Relaxed structures: Fm-3m PbSe(100) on Imma Zn2SnO4(001) [spinel (100)]

2 cells of PbSe(100) on 1 of Zn2SnO4(001), with [010] along [100]; the film is strained by +1.5% and −2.6% in the plane and +0.4% along its normal. The learned potential PET-MAD placed the film on the substrate, for up to three pairs of terminations. DFT then relaxed up to 6 Å on each side of the interface, with the rest of the substrate held and the rest of the film rigid, and the same atoms of each slab alone.

The strained slab of Fm-3m PbSe(100) alone (16 Pb and 16 Se atoms), relaxed in r2SCAN+rVV10:
32
Lattice="5.9844 0 0 0 6.236 0 0 0 34.56" pbc="T T F"
Se 4.155 1.469 6.537
Se 1.163 4.588 6.536
Pb 1.163 1.618 6.59
Pb 4.158 4.736 6.59
Se 1.162 1.505 9.498
Pb 4.153 1.537 9.473
Se 4.154 4.624 9.496
Pb 1.162 4.656 9.472
Pb 1.155 1.539 12.652
Se 4.147 1.539 12.652
Se 1.155 4.657 12.652
Pb 4.147 4.657 12.652
Se 1.155 1.539 15.737
Pb 4.147 1.539 15.737
Pb 1.155 4.657 15.737
Se 4.147 4.657 15.737
Pb 1.155 1.539 18.822
Se 4.147 1.539 18.822
Se 1.155 4.657 18.822
Pb 4.147 4.657 18.822
Se 1.155 1.539 21.907
Pb 4.147 1.539 21.907
Pb 1.155 4.657 21.907
Se 4.147 4.657 21.907
Pb 1.159 1.535 25.117
Se 4.152 1.526 25.101
Se 1.16 4.644 25.101
Pb 4.151 4.653 25.117
Se 1.161 1.521 28.023
Pb 4.147 1.54 27.984
Se 4.153 4.639 28.023
Pb 1.155 4.658 27.984

The interface (48 O, 16 Pb, 16 Se, 12 Sn and 24 Zn atoms), relaxed in r2SCAN+rVV10:
116
Lattice="5.9844 0 0 0 6.236 0 0 0 64" pbc="T T F"
Zn 2.978 4.676 7.771
O 5.98 0.123 8.02
O 5.983 2.992 8.021
O 2.989 0.202 8.209
Zn 1.309 1.557 8.162
Zn 4.669 1.558 8.156
O 2.989 2.913 8.208
Zn 5.981 4.676 8.885
O 1.63 4.675 10.245
O 4.353 4.677 10.248
Sn 2.992 0.018 10.319
O 1.607 1.558 10.321
O 4.376 1.558 10.322
Sn 2.992 3.098 10.318
Zn 0.001 1.558 11.52
O 2.992 3.232 12.352
Zn 1.496 4.677 12.446
Zn 4.488 4.677 12.446
O 2.992 6.123 12.352
O 0 3.224 12.573
O 0 6.13 12.573
Zn 2.992 1.559 13.389
Sn 0 0 14.611
O 1.399 1.559 14.617
O 4.585 1.559 14.617
Sn 0 3.118 14.611
O 1.399 4.677 14.605
O 4.585 4.677 14.605
Zn 2.992 4.677 15.833
O 0 0.106 16.649
O 0 3.013 16.649
Zn 1.496 1.559 16.776
Zn 4.488 1.559 16.776
O 2.992 0.106 16.903
O 2.992 3.013 16.903
Zn 0 4.677 17.719
Sn 2.992 0 18.941
O 1.593 1.559 18.935
O 4.391 1.559 18.935
Sn 2.992 3.118 18.941
O 1.593 4.677 18.947
O 4.391 4.677 18.947
Zn 0 1.559 20.163
O 2.992 3.224 20.979
O 2.992 6.13 20.979
Zn 1.496 4.677 21.106
Zn 4.488 4.677 21.106
O 0 3.224 21.233
O 0 6.13 21.233
Zn 2.992 1.559 22.049
Sn 0 0 23.271
O 1.399 1.559 23.276
O 4.585 1.559 23.276
Sn 0 3.118 23.271
O 1.399 4.677 23.265
O 4.585 4.677 23.265
Zn 2.992 4.677 24.492
O 0 0.106 25.309
O 0 3.013 25.309
Zn 1.496 1.559 25.436
Zn 4.488 1.559 25.436
O 2.992 0.106 25.562
O 2.992 3.013 25.562
Zn 0 4.677 26.378
O 1.6 1.564 27.581
O 4.384 1.564 27.58
Sn 2.992 3.118 27.592
O 1.598 4.672 27.602
O 4.386 4.672 27.602
Sn 2.992 6.235 27.599
Zn 0 1.614 28.781
O 2.992 3.208 29.635
O 2.992 6.119 29.633
Zn 1.503 4.652 29.754
Zn 4.481 4.653 29.755
O 0 6.136 29.761
O 0 3.24 29.906
Zn 2.993 1.538 30.721
Sn 0.001 0.072 31.746
O 1.37 1.584 31.904
O 4.615 1.583 31.904
O 1.353 4.747 31.923
O 4.632 4.747 31.923
Sn 0 3.14 31.966
Pb 2.991 4.066 33.718
Se 5.983 3.344 34.653
Se 2.99 0.42 34.787
Pb 5.972 0.495 34.906
Pb 2.988 0.243 37.67
Se 5.981 0.354 37.698
Pb 5.982 3.444 37.83
Se 2.99 3.456 37.797
Se 2.991 0.341 40.835
Pb 5.983 0.341 40.835
Pb 2.991 3.459 40.835
Se 5.983 3.459 40.835
Pb 2.991 0.341 43.92
Se 5.983 0.341 43.92
Se 2.991 3.459 43.92
Pb 5.983 3.459 43.92
Se 2.991 0.341 47.005
Pb 5.983 0.341 47.005
Pb 2.991 3.459 47.005
Se 5.983 3.459 47.005
Pb 2.991 0.341 50.09
Se 5.983 0.341 50.09
Se 2.991 3.459 50.09
Pb 5.983 3.459 50.09
Pb 0.003 0.337 53.3
Se 2.997 0.328 53.284
Se 0.004 3.446 53.284
Pb 2.995 3.455 53.3
Se 0.005 0.323 56.205
Pb 2.992 0.341 56.166
Se 2.997 3.441 56.205
Pb 0 3.459 56.166
